Relaxed crystal structures

Sr3PbF8 (I4/mmm), relaxed in r2SCAN+rVV10:
{"group": "I4/mmm", "cell": {"a": 5.797, "c": 11.592}, "sites": [["Sr", "2a", 0, 0, 0], ["Sr", "4d", 0, 0.5, 0.25], ["Pb", "2b", 0, 0, 0.5], ["F", "16m", 0.247, 0.247, 0.1264]]}

SrPdF4 (I4/mcm), relaxed in PBEsol:
{"group": "I4/mcm", "cell": {"a": 5.822, "c": 10.575}, "sites": [["Sr", "4a", 0, 0, 0.25], ["Pd", "4d", 0, 0.5, 0], ["F", "16l", 0.169, 0.669, 0.1324]]}

SrErF5 (C2/c), relaxed in r2SCAN+rVV10:
{"group": "C2/c", "cell": {"a": 4.245, "b": 15.455, "c": 5.585, "beta": 93.02}, "sites": [["Sr", "4e", 0, 0.1755, 0.25], ["Er", "4e", 0, 0.4239, 0.25], ["F", "4e", 0, 0.876, 0.25], ["F", "8f", 0.0089, 0.3114, 0.0011], ["F", "8f", 0.236, 0.4629, 0.6011]]}

SrInF5 (C2/c), relaxed in r2SCAN+rVV10:
{"group": "C2/c", "cell": {"a": 4.249, "b": 15.158, "c": 5.461, "beta": 92.57}, "sites": [["Sr", "4e", 0, 0.1727, 0.25], ["In", "4e", 0, 0.424, 0.25], ["F", "4e", 0, 0.8751, 0.25], ["F", "8f", 0.0095, 0.3136, 0.003], ["F", "8f", 0.2364, 0.466, 0.5987]]}

SrErF5 (P21/c), relaxed in r2SCAN+rVV10:
{"group": "P2_1/c", "cell": {"a": 6.958, "b": 8.19, "c": 6.912, "beta": 111.32}, "sites": [["Sr", "4e", 0.7375, 0.3879, 0.9977], ["Er", "4e", 0.2595, 0.0844, 0.0158], ["F", "4e", 0.2676, 0.3122, -0.1711], ["F", "4e", 0.4591, -0.0678, 0.2823], ["F", "4e", 0.0882, 0.0324, 0.6955], ["F", "4e", 0.9228, 0.1418, -0.0507], ["F", "4e", 0.5966, 0.1341, 0.0941]]}
